Relaxed structures from a DFT study of Rh on Al's site in Al2O3 (R-3c)

They can include metastable forms and reference structures, such as a clean host or a free molecule. Learned potentials proposed many of the starting structures, and made any amorphous part.

A periodic cell (Al75O114Rh, charge +1, net moment 1 μB), relaxed in HSE06:
190
Lattice="4.7529 10.9763 -4.3267 7.1293 -9.6043 -4.3267 -11.8822 -1.372 -4.3267" pbc="T T T"
O -0.738 -1.492 -11.902
O 1.608 0.094 -11.936
O -0.916 1.372 -11.895
Al -0.056 -0.026 -11.05
Al -0.003 -2.752 -10.579
Al -2.386 1.383 -10.572
Rh 2.376 1.372 -10.642
O -1.65 -5.375 -9.735
O -3.831 -4.115 -9.738
O 0.92 -4.114 -9.734
O -1.649 -2.853 -9.736
O 3.1 -2.863 -9.731
O -4.028 -1.26 -9.735
O 0.721 -1.25 -9.743
O 5.483 -1.269 -9.732
O 3.312 -0.06 -9.715
O -1.465 0.002 -9.732
O -4.028 1.262 -9.734
O 0.669 1.278 -9.715
O 5.475 1.25 -9.743
O -1.654 2.863 -9.731
O 3.148 2.898 -9.715
O -3.833 4.119 -9.733
O 0.933 4.116 -9.743
O -1.647 5.376 -9.734
Al -4.754 -5.483 -8.898
Al -0.003 -5.477 -8.894
Al -2.386 -1.375 -8.892
Al 2.353 -1.408 -8.871
Al 7.136 -1.379 -8.892
Al -4.755 2.746 -8.893
Al 4.795 2.742 -8.871
Al -0.02 2.782 -8.871
Al -2.366 6.857 -8.894
Al -4.792 -8.226 -8.436
Al -2.376 -4.108 -8.419
Al 2.379 -4.128 -8.411
Al -4.753 0.001 -8.412
Al -0.016 -0.01 -8.387
Al 4.769 -0.009 -8.388
Al 9.498 -0.004 -8.42
Al -2.388 4.12 -8.411
Al 2.375 4.135 -8.387
Al -4.739 8.195 -8.436
O -0.886 -9.63 -7.61
O -3.1 -8.3 -7.61
O -0.73 -6.754 -7.568
O -5.481 -6.748 -7.572
O -3.3 -5.476 -7.575
O 1.453 -5.493 -7.57
O -5.481 -4.227 -7.572
O -0.729 -4.231 -7.571
O 4.025 -4.23 -7.57
O -3.105 -2.631 -7.574
O 1.645 -2.638 -7.571
O 6.401 -2.633 -7.572
O -5.674 -1.371 -7.572
O -0.924 -1.378 -7.569
O 3.829 -1.376 -7.568
O 8.583 -1.373 -7.574
O -3.104 -0.111 -7.572
O 1.645 -0.112 -7.58
O 6.408 -0.112 -7.569
O -5.481 1.484 -7.572
O -0.73 1.487 -7.568
O 4.027 1.481 -7.58
O 8.781 1.484 -7.571
O -3.3 2.745 -7.57
O 1.457 2.747 -7.58
O 6.215 2.744 -7.571
O -5.483 4.004 -7.57
O -0.731 4.011 -7.571
O 4.029 4.004 -7.569
O 8.782 4.005 -7.57
O -7.858 5.599 -7.572
O -3.107 5.603 -7.57
O 1.645 5.605 -7.569
O -5.675 6.859 -7.572
O -0.924 6.863 -7.571
O -3.107 8.125 -7.568
Al -7.131 -6.855 -6.728
Al 2.381 -6.861 -6.728
Al -2.371 -6.799 -6.723
Al -4.75 -2.744 -6.734
Al -0.004 -2.749 -6.725
Al 4.754 -2.748 -6.728
Al 9.504 -2.742 -6.734
Al -7.128 1.375 -6.748
Al -2.381 1.373 -6.728
Al 2.376 1.372 -6.733
Al 7.134 1.371 -6.725
Al -4.757 5.484 -6.728
Al -0.002 5.493 -6.725
Al 4.756 5.492 -6.728
Al -2.326 9.569 -6.723
Al 2.384 -9.603 -6.252
Al -4.759 -5.482 -6.252
Al 4.751 -5.487 -6.251
Al -7.117 -1.375 -6.261
Al -4.752 2.745 -6.251
Al -9.51 2.756 -6.261
Al 7.129 6.858 -6.251
Al 0.014 -5.486 -6.245
Al -2.378 -1.371 -6.249
Al 2.378 -1.374 -6.24
Al 7.129 -1.374 -6.249
Al -0.003 2.743 -6.24
Al 4.753 2.747 -6.24
Al -2.382 6.847 -6.245
Al 2.377 6.861 -6.249
O 3.103 -8.122 -5.407
O 0.929 -6.86 -5.405
O 5.67 -6.866 -5.41
O -1.643 -5.593 -5.406
O 3.107 -5.6 -5.406
O 7.856 -5.605 -5.405
O -8.772 -4.005 -5.41
O -4.023 -4.006 -5.409
O 0.73 -4.003 -5.407
O 5.481 -4.006 -5.409
O -6.207 -2.744 -5.409
O -1.454 -2.743 -5.409
O 3.298 -2.745 -5.407
O -8.774 -1.489 -5.42
O -4.025 -1.485 -5.411
O 0.728 -1.483 -5.41
O 5.481 -1.485 -5.41
O -6.406 0.114 -5.405
O -1.65 0.112 -5.41
O 3.104 0.113 -5.412
O -8.582 1.379 -5.42
O -3.834 1.372 -5.409
O 0.922 1.371 -5.413
O 5.673 1.372 -5.41
O -6.405 2.638 -5.41
O -1.65 2.632 -5.407
O 3.102 2.632 -5.413
O -4.027 4.225 -5.406
O 0.727 4.227 -5.41
O 5.481 4.229 -5.407
O -1.456 5.485 -5.407
O 3.298 5.489 -5.41
O 0.728 6.746 -5.409
O 5.481 6.75 -5.409
O 3.103 8.344 -5.411
O 0.919 9.603 -5.409
Al -9.506 0 -4.68
Al 4.745 -8.241 -4.568
Al -2.374 -4.107 -4.565
Al 2.379 -4.116 -4.566
Al -4.748 -0.002 -4.571
Al -0.002 0 -4.572
Al 4.754 -0.001 -4.572
Al -2.378 4.113 -4.566
Al 2.377 4.118 -4.572
Al 4.748 8.229 -4.571
Al 2.385 -6.852 -4.084
Al -4.746 -2.749 -4.093
Al 0.001 -2.745 -4.085
Al 4.754 -2.745 -4.087
Al -7.104 1.403 -4.109
Al -2.378 1.372 -4.087
Al 2.376 1.372 -4.094
Al -0.002 5.488 -4.085
Al 4.753 5.489 -4.087
O 1.651 -5.375 -3.244
O -0.921 -4.117 -3.246
O 3.832 -4.115 -3.244
O -3.103 -2.856 -3.247
O 1.649 -2.856 -3.245
O -5.469 -1.265 -3.248
O -0.727 -1.261 -3.245
O 4.027 -1.26 -3.249
O -3.297 0 -3.245
O 1.456 0.001 -3.247
O -5.48 1.26 -3.245
O -0.728 1.258 -3.249
O 4.024 1.261 -3.247
O -3.103 2.854 -3.244
O 1.649 2.855 -3.247
O -0.922 4.116 -3.245
O 3.83 4.117 -3.249
O 1.647 5.376 -3.245
Al -2.378 -1.375 -2.407
Al 2.377 -1.375 -2.421
Al -0.003 2.744 -2.421
Al -0.009 -0.009 -1.934
O 0.925 -1.37 -1.079
O -1.649 -0.113 -1.082
O 0.72 1.483 -1.093

A periodic cell (Al75O114Rh), relaxed in HSE06:
190
Lattice="4.7529 10.9763 -4.3267 7.1293 -9.6043 -4.3267 -11.8822 -1.372 -4.3267" pbc="T T T"
O -0.731 -1.485 -11.895
O 1.647 0.113 -11.901
O -0.921 1.374 -11.9
Al -0.001 -0.001 -11.061
Al 0.001 -2.745 -10.576
Al -2.376 1.373 -10.577
Al 2.376 1.372 -10.586
O -1.649 -5.374 -9.732
O -3.832 -4.112 -9.731
O 0.92 -4.117 -9.733
O -1.648 -2.855 -9.734
O 3.102 -2.856 -9.737
O -4.023 -1.259 -9.737
O 0.726 -1.261 -9.739
O 5.48 -1.26 -9.736
O -1.456 0 -9.736
O 3.297 0 -9.741
O -4.023 1.261 -9.734
O 0.727 1.26 -9.741
O 5.481 1.26 -9.739
O -1.649 2.857 -9.737
O 3.103 2.856 -9.741
O -3.831 4.115 -9.734
O 0.921 4.118 -9.739
O -1.65 5.378 -9.733
Al -4.757 -5.482 -8.889
Al 0 -5.488 -8.892
Al -2.377 -1.373 -8.893
Al 2.375 -1.372 -8.905
Al 7.129 -1.371 -8.893
Al -4.75 2.745 -8.891
Al 0 2.745 -8.905
Al 4.752 2.744 -8.905
Al -2.377 6.86 -8.892
Al -4.752 -8.227 -8.41
Al -2.377 -4.117 -8.412
Al 2.374 -4.117 -8.414
Al -4.749 0.003 -8.41
Al -0.006 0 -8.419
Al 4.755 -0.005 -8.419
Al 9.506 0.001 -8.412
Al -2.377 4.119 -8.414
Al 2.379 4.121 -8.419
Al -4.758 8.231 -8.41
O -0.922 -9.606 -7.575
O -3.103 -8.343 -7.575
O -5.484 -6.748 -7.566
O -0.727 -6.749 -7.573
O -3.298 -5.485 -7.569
O 1.455 -5.488 -7.571
O -5.482 -4.229 -7.569
O -0.729 -4.229 -7.571
O 4.019 -4.225 -7.571
O -3.1 -2.634 -7.57
O 1.642 -2.635 -7.575
O 6.4 -2.63 -7.572
O -5.649 -1.384 -7.572
O -0.921 -1.371 -7.572
O 3.83 -1.379 -7.582
O 8.583 -1.367 -7.57
O -3.102 -0.111 -7.572
O 1.648 -0.117 -7.589
O 6.4 -0.111 -7.572
O -5.469 1.49 -7.568
O -0.734 1.489 -7.582
O 4.029 1.486 -7.589
O 8.779 1.484 -7.571
O -3.293 2.748 -7.571
O 1.45 2.747 -7.589
O 6.213 2.741 -7.575
O -5.479 4.006 -7.571
O -0.728 4.011 -7.575
O 4.032 4.007 -7.582
O 8.778 4.005 -7.571
O -7.856 5.6 -7.569
O -3.105 5.6 -7.571
O 1.649 5.599 -7.572
O -5.674 6.858 -7.566
O -0.923 6.862 -7.571
O -3.106 8.12 -7.573
Al 2.376 1.372 -6.784
Al -7.13 -6.86 -6.73
Al -2.377 -6.859 -6.734
Al 2.376 -6.86 -6.73
Al -4.746 -2.749 -6.728
Al -0.008 -2.747 -6.729
Al 4.753 -2.744 -6.73
Al 9.506 -2.735 -6.728
Al -7.117 1.388 -6.72
Al -2.377 1.371 -6.73
Al 7.135 1.367 -6.729
Al -4.753 5.488 -6.73
Al 0 5.496 -6.729
Al 4.752 5.489 -6.73
Al -2.376 9.604 -6.734
Al 0 -5.489 -6.25
Al 2.366 -1.399 -6.268
Al 4.781 2.75 -6.268
Al -0.02 2.766 -6.268
Al -2.378 6.861 -6.25
Al 2.376 -9.602 -6.249
Al -4.755 -5.488 -6.249
Al 4.747 -5.483 -6.249
Al -7.12 -1.369 -6.237
Al -2.379 -1.373 -6.249
Al 7.13 -1.373 -6.249
Al -4.747 2.746 -6.249
Al -9.514 2.752 -6.237
Al 2.376 6.862 -6.249
Al 7.127 6.854 -6.249
O 3.156 0.071 -5.472
O 0.859 1.347 -5.472
O 3.113 2.698 -5.472
O 3.105 -8.12 -5.406
O 0.922 -6.861 -5.41
O 5.668 -6.858 -5.408
O -1.649 -5.599 -5.41
O 3.102 -5.6 -5.407
O 7.848 -5.59 -5.39
O -8.778 -4.01 -5.408
O -4.026 -4.006 -5.408
O 0.726 -4.007 -5.408
O 5.477 -4.003 -5.406
O 3.295 -2.751 -5.411
O -6.207 -2.745 -5.406
O -1.457 -2.747 -5.411
O -8.779 -1.487 -5.411
O -4.023 -1.486 -5.404
O 0.726 -1.488 -5.411
O 5.486 -1.488 -5.407
O -6.389 0.114 -5.39
O -1.657 0.109 -5.407
O -8.582 1.374 -5.411
O -3.83 1.374 -5.406
O 5.678 1.374 -5.411
O -6.398 2.636 -5.408
O -1.654 2.638 -5.411
O -4.026 4.23 -5.407
O 0.724 4.231 -5.411
O 5.487 4.23 -5.411
O -1.458 5.491 -5.408
O 3.298 5.496 -5.407
O 5.48 6.746 -5.406
O 0.725 6.751 -5.411
O 3.1 8.342 -5.404
O 0.919 9.605 -5.408
Al 4.752 -8.232 -4.565
Al -2.378 -4.116 -4.567
Al 2.374 -4.119 -4.564
Al -9.506 0 -4.579
Al -4.747 0 -4.562
Al -0.019 -0.019 -4.553
Al 4.778 -0.006 -4.553
Al -2.379 4.12 -4.564
Al 2.368 4.141 -4.553
Al 4.749 8.227 -4.562
Rh 2.376 1.372 -4.167
Al 2.378 -6.861 -4.088
Al -4.754 -2.744 -4.086
Al -0.001 -2.749 -4.083
Al 4.751 -2.745 -4.087
Al -7.126 1.369 -4.084
Al -2.378 1.375 -4.086
Al -0.005 5.491 -4.083
Al 4.755 5.488 -4.086
O 1.649 -5.382 -3.244
O -0.923 -4.118 -3.245
O 3.831 -4.118 -3.244
O -3.108 -2.859 -3.243
O 1.647 -2.87 -3.241
O -5.479 -1.262 -3.242
O -0.752 -1.277 -3.245
O 4.026 -1.26 -3.248
O 1.397 -0.089 -3.211
O -3.299 0.002 -3.242
O -5.479 1.263 -3.24
O -0.729 1.259 -3.248
O 4.13 1.255 -3.211
O -3.106 2.857 -3.244
O 1.6 2.95 -3.211
O -0.934 4.124 -3.241
O 3.83 4.118 -3.248
O 1.646 5.405 -3.245
Al -2.385 -1.375 -2.402
Al 2.384 -1.391 -2.393
Al -0.021 2.747 -2.393
Al -0.003 -0.01 -1.91
O 0.916 -1.384 -1.064
O -1.651 -0.112 -1.079
O 0.724 1.486 -1.085

A periodic cell (Al75O114Rh, charge -1, net moment 1 μB), relaxed in HSE06:
190
Lattice="4.7529 10.9763 -4.3267 7.1293 -9.6043 -4.3267 -11.8822 -1.372 -4.3267" pbc="T T T"
O -0.738 -1.488 -11.881
O 1.645 0.112 -11.897
O -0.922 1.373 -11.899
Al -0.002 -0.001 -11.055
Al 0.004 -2.744 -10.569
Al -2.374 1.373 -10.575
Al 2.374 1.371 -10.591
O 3.102 2.857 -9.755
O -1.649 -5.373 -9.732
O -3.833 -4.108 -9.726
O 0.92 -4.119 -9.729
O -1.647 -2.854 -9.731
O 3.101 -2.857 -9.735
O -4.019 -1.258 -9.738
O 0.728 -1.26 -9.733
O 5.48 -1.26 -9.738
O -1.456 0 -9.735
O 3.298 -0.001 -9.748
O -4.018 1.262 -9.733
O 0.725 1.259 -9.746
O 5.482 1.261 -9.747
O -1.648 2.86 -9.739
O -3.828 4.115 -9.734
O 0.918 4.119 -9.745
O -1.651 5.379 -9.732
Al -4.758 -5.48 -8.886
Al -0.001 -5.49 -8.892
Al -2.374 -1.37 -8.888
Al 2.378 -1.366 -8.897
Al 7.125 -1.375 -8.89
Al -4.748 2.744 -8.891
Al 0.004 2.745 -8.903
Al 4.751 2.747 -8.916
Al -2.382 6.861 -8.892
Al -4.752 -8.226 -8.415
Al -2.375 -4.116 -8.412
Al 2.374 -4.114 -8.412
Al -4.753 -0.002 -8.408
Al 0.005 0.006 -8.408
Al 4.751 0.002 -8.418
Al 9.504 0 -8.409
Al -2.376 4.118 -8.414
Al 2.384 4.115 -8.418
Al -4.769 8.227 -8.409
O -0.924 -9.608 -7.578
O -3.105 -8.344 -7.578
O -5.486 -6.748 -7.564
O -0.726 -6.749 -7.576
O -3.298 -5.482 -7.569
O 1.457 -5.487 -7.574
O -5.483 -4.231 -7.567
O -0.725 -4.228 -7.574
O 4.019 -4.226 -7.57
O -3.095 -2.634 -7.568
O 1.644 -2.634 -7.574
O 6.4 -2.632 -7.571
O -5.633 -1.396 -7.574
O -0.919 -1.369 -7.571
O 3.836 -1.387 -7.595
O 8.579 -1.362 -7.565
O -3.102 -0.112 -7.57
O 1.657 -0.107 -7.584
O 6.399 -0.111 -7.573
O -5.46 1.493 -7.567
O -0.745 1.491 -7.593
O 4.038 1.492 -7.611
O 8.778 1.485 -7.569
O -3.292 2.749 -7.571
O 1.439 2.746 -7.61
O 6.225 2.742 -7.582
O -5.48 4.005 -7.572
O -0.733 4.013 -7.575
O 4.066 4.04 -7.646
O 8.779 4.005 -7.572
O -7.852 5.598 -7.564
O -3.107 5.598 -7.57
O 1.649 5.594 -7.573
O -5.673 6.852 -7.551
O -0.927 6.858 -7.571
O -3.11 8.117 -7.573
Al -7.13 -6.859 -6.73
Al -2.379 -6.859 -6.736
Al 2.378 -6.858 -6.733
Al -4.742 -2.75 -6.729
Al -0.003 -2.745 -6.723
Al 4.752 -2.741 -6.729
Al 9.506 -2.732 -6.729
Al -7.116 1.387 -6.724
Al -2.374 1.37 -6.728
Al 2.393 1.403 -6.721
Al 7.133 1.368 -6.726
Al -4.754 5.484 -6.726
Al 0 5.491 -6.725
Al 4.752 5.492 -6.739
Al -2.379 9.603 -6.735
Al 2.373 -9.6 -6.25
Al -0.001 -5.488 -6.251
Al 2.371 -1.38 -6.264
Al -4.745 2.744 -6.25
Al -0.015 2.757 -6.268
Al 4.787 2.765 -6.292
Al 7.125 6.85 -6.25
Al -4.756 -5.489 -6.249
Al 4.752 -5.483 -6.25
Al -7.119 -1.365 -6.239
Al -2.372 -1.37 -6.242
Al 7.127 -1.371 -6.245
Al -9.524 2.759 -6.249
Al -2.379 6.859 -6.248
Al 2.375 6.856 -6.245
O 3.134 2.804 -5.625
O 3.177 0.064 -5.496
O 0.843 1.357 -5.485
O 3.109 -8.121 -5.407
O 0.932 -6.862 -5.426
O 5.667 -6.858 -5.405
O -1.655 -5.596 -5.422
O 3.106 -5.599 -5.409
O 7.843 -5.584 -5.376
O -8.781 -4.015 -5.405
O -4.028 -4.008 -5.408
O 0.725 -4.011 -5.408
O 5.477 -4.001 -5.406
O -1.461 -2.754 -5.417
O 3.293 -2.751 -5.412
O -6.208 -2.746 -5.403
O -8.785 -1.493 -5.409
O -4.019 -1.488 -5.399
O 0.722 -1.494 -5.413
O 5.486 -1.486 -5.404
O -6.382 0.113 -5.374
O -1.653 0.111 -5.404
O -8.581 1.377 -5.411
O -3.83 1.373 -5.405
O 5.683 1.382 -5.415
O -6.396 2.637 -5.409
O -1.658 2.64 -5.413
O -4.026 4.229 -5.407
O 0.718 4.234 -5.412
O 5.501 4.238 -5.422
O -1.461 5.492 -5.406
O 3.303 5.504 -5.408
O 5.481 6.745 -5.404
O 0.721 6.751 -5.411
O 3.089 8.335 -5.391
O 0.911 9.604 -5.406
Al 4.754 -8.233 -4.564
Al -2.379 -4.118 -4.565
Al 2.372 -4.118 -4.564
Al -9.51 -0.002 -4.591
Al -4.745 -0.001 -4.558
Al 4.755 0.013 -4.553
Al -2.377 4.119 -4.563
Al 2.384 4.094 -4.58
Al 0.012 -0.004 -4.538
Al 4.741 8.214 -4.548
Al 2.381 -6.861 -4.092
Al -4.76 -2.748 -4.086
Al -0.009 -2.736 -4.076
Al 4.748 -2.737 -4.087
Al -7.127 1.365 -4.088
Al -2.372 1.368 -4.087
Rh 2.386 1.377 -4.113
Al 0.009 5.485 -4.079
Al 4.751 5.482 -4.095
O 3.839 4.115 -3.256
O 1.656 -5.386 -3.247
O -0.927 -4.116 -3.247
O 3.835 -4.118 -3.245
O -3.124 -2.872 -3.239
O 1.644 -2.893 -3.237
O -5.481 -1.266 -3.24
O -0.815 -1.305 -3.249
O 4.022 -1.263 -3.243
O 1.297 -0.218 -3.168
O -3.309 0.002 -3.239
O 4.185 1.25 -3.185
O -5.48 1.264 -3.239
O -0.739 1.257 -3.241
O -3.107 2.855 -3.246
O 1.589 3.001 -3.188
O -0.937 4.124 -3.238
O 1.652 5.426 -3.247
Al -2.407 -1.386 -2.399
Al 2.37 -1.398 -2.395
Al -0.013 2.737 -2.398
Al -0.012 -0.046 -1.905
O -1.66 -0.119 -1.07
O 0.717 1.479 -1.084
O 0.903 -1.406 -1.019

A periodic cell (Al75O114Rh, charge +1, net moment 1 μB), relaxed in DD-r2SCAN (32.2% exact exchange):
190
Lattice="4.7188 10.8976 -4.2966 7.0782 -9.5354 -4.2966 -11.797 -1.3622 -4.2966" pbc="T T T"
O -0.733 -1.481 -11.819
O 1.598 0.093 -11.849
O -0.909 1.362 -11.813
Al -0.059 -0.026 -10.972
Rh 2.359 1.362 -10.562
Al -0.003 -2.732 -10.505
Al -2.37 1.373 -10.499
O -1.638 -5.337 -9.667
O -3.805 -4.086 -9.669
O 0.912 -4.085 -9.665
O -1.637 -2.832 -9.668
O 3.079 -2.843 -9.663
O -3.999 -1.252 -9.667
O 5.445 -1.261 -9.664
O 0.717 -1.241 -9.675
O -1.456 0.001 -9.664
O 5.434 1.242 -9.675
O -3.999 1.254 -9.666
O -1.642 2.841 -9.663
O -3.807 4.089 -9.665
O 0.925 4.085 -9.675
O -1.635 5.338 -9.665
O 3.29 -0.062 -9.648
O 0.66 1.268 -9.648
O 3.127 2.88 -9.648
Al -4.72 -5.443 -8.834
Al -0.004 -5.439 -8.831
Al -2.369 -1.365 -8.828
Al 2.337 -1.398 -8.808
Al 7.085 -1.369 -8.828
Al -4.721 2.726 -8.829
Al 4.76 2.724 -8.808
Al -0.021 2.761 -8.808
Al -2.349 6.808 -8.831
Al -4.758 -8.166 -8.377
Al -2.359 -4.078 -8.361
Al 2.362 -4.099 -8.352
Al -4.719 0.001 -8.354
Al 9.429 -0.004 -8.361
Al -2.372 4.09 -8.352
Al -4.706 8.136 -8.377
Al -0.016 -0.01 -8.33
Al 4.734 -0.009 -8.33
Al 2.359 4.105 -8.33
O -0.881 -9.56 -7.553
O -3.078 -8.242 -7.553
O -5.442 -6.7 -7.518
O -0.725 -6.705 -7.516
O 1.444 -5.453 -7.517
O -3.276 -5.436 -7.522
O -5.442 -4.196 -7.519
O -0.724 -4.2 -7.518
O 3.995 -4.2 -7.517
O -3.083 -2.613 -7.52
O 1.632 -2.62 -7.518
O 6.354 -2.615 -7.519
O -5.633 -1.361 -7.519
O -0.917 -1.368 -7.516
O 3.802 -1.367 -7.515
O 8.522 -1.363 -7.52
O -3.083 -0.11 -7.519
O 1.633 -0.11 -7.527
O 6.361 -0.11 -7.516
O -5.442 1.472 -7.519
O -0.726 1.476 -7.515
O 3.996 1.47 -7.527
O 8.717 1.473 -7.518
O -3.276 2.726 -7.517
O 1.447 2.726 -7.527
O 6.171 2.724 -7.518
O -5.444 3.976 -7.517
O -0.727 3.982 -7.518
O 4 3.977 -7.515
O 8.719 3.977 -7.517
O -7.802 5.558 -7.519
O -3.086 5.562 -7.517
O 1.633 5.564 -7.516
O -5.634 6.81 -7.518
O -0.916 6.813 -7.518
O -3.085 8.067 -7.516
Al -7.08 -6.806 -6.68
Al 2.364 -6.812 -6.68
Al -2.353 -6.748 -6.675
Al -4.717 -2.725 -6.686
Al -0.004 -2.728 -6.677
Al 4.72 -2.729 -6.68
Al 9.436 -2.722 -6.686
Al -7.077 1.365 -6.699
Al -2.364 1.363 -6.68
Al 2.359 1.362 -6.684
Al 7.083 1.361 -6.677
Al -4.723 5.445 -6.68
Al -0.002 5.453 -6.677
Al 4.721 5.452 -6.68
Al -2.308 9.498 -6.675
Al 2.367 -9.533 -6.209
Al -4.725 -5.443 -6.209
Al 0.014 -5.446 -6.202
Al 4.717 -5.448 -6.207
Al -7.066 -1.365 -6.217
Al -2.361 -1.362 -6.205
Al 2.361 -1.364 -6.197
Al 7.078 -1.364 -6.205
Al -9.442 2.736 -6.217
Al -4.718 2.725 -6.207
Al -0.003 2.723 -6.197
Al 4.719 2.727 -6.197
Al -2.364 6.797 -6.202
Al 2.36 6.811 -6.205
Al 7.078 6.809 -6.207
O 3.081 -8.065 -5.369
O 0.922 -6.81 -5.366
O 5.628 -6.816 -5.372
O -1.631 -5.551 -5.368
O 3.085 -5.559 -5.368
O 7.8 -5.564 -5.367
O -8.709 -3.977 -5.372
O -3.994 -3.978 -5.371
O 0.725 -3.975 -5.369
O 5.442 -3.978 -5.37
O -6.163 -2.724 -5.371
O -1.445 -2.723 -5.37
O 3.274 -2.726 -5.369
O -8.711 -1.478 -5.381
O -3.996 -1.474 -5.373
O 0.723 -1.472 -5.372
O 5.442 -1.473 -5.372
O -6.36 0.113 -5.367
O -1.638 0.11 -5.372
O 3.082 0.111 -5.374
O -8.522 1.369 -5.381
O -3.808 1.362 -5.37
O 0.914 1.361 -5.374
O 5.631 1.362 -5.372
O -6.358 2.62 -5.372
O -1.639 2.614 -5.369
O 3.08 2.614 -5.374
O -3.998 4.194 -5.368
O 0.723 4.195 -5.372
O 5.442 4.198 -5.369
O -1.446 5.445 -5.369
O 3.273 5.449 -5.372
O 0.723 6.698 -5.37
O 5.442 6.702 -5.37
O 3.08 8.284 -5.373
O 0.911 9.534 -5.371
Al -9.438 0 -4.648
Al 4.711 -8.181 -4.535
Al -2.357 -4.077 -4.532
Al 2.362 -4.086 -4.533
Al -4.714 -0.002 -4.538
Al -0.002 0 -4.539
Al 4.719 -0.002 -4.539
Al -2.361 4.084 -4.533
Al 2.36 4.088 -4.539
Al 4.714 8.17 -4.538
Al 2.368 -6.803 -4.055
Al -4.712 -2.73 -4.065
Al 0.001 -2.725 -4.057
Al 4.719 -2.725 -4.059
Al -7.054 1.392 -4.08
Al -2.361 1.362 -4.059
Al 2.359 1.362 -4.065
Al -0.002 5.448 -4.057
Al 4.718 5.45 -4.059
O 1.638 -5.337 -3.22
O -0.914 -4.087 -3.222
O 3.805 -4.085 -3.22
O -3.081 -2.835 -3.224
O 1.636 -2.835 -3.222
O -5.43 -1.256 -3.226
O -0.722 -1.253 -3.222
O 3.997 -1.252 -3.226
O -3.273 0 -3.222
O 1.446 0.001 -3.223
O -0.724 1.25 -3.226
O -5.441 1.251 -3.221
O 3.994 1.252 -3.223
O -3.082 2.833 -3.22
O 1.637 2.833 -3.223
O -0.914 4.086 -3.222
O 3.803 4.088 -3.226
O 1.635 5.338 -3.222
Al -2.361 -1.365 -2.389
Al 2.36 -1.365 -2.402
Al -0.004 2.725 -2.402
Al -0.009 -0.009 -1.921
O 0.917 -1.36 -1.07
O -1.638 -0.112 -1.074
O 0.715 1.471 -1.084
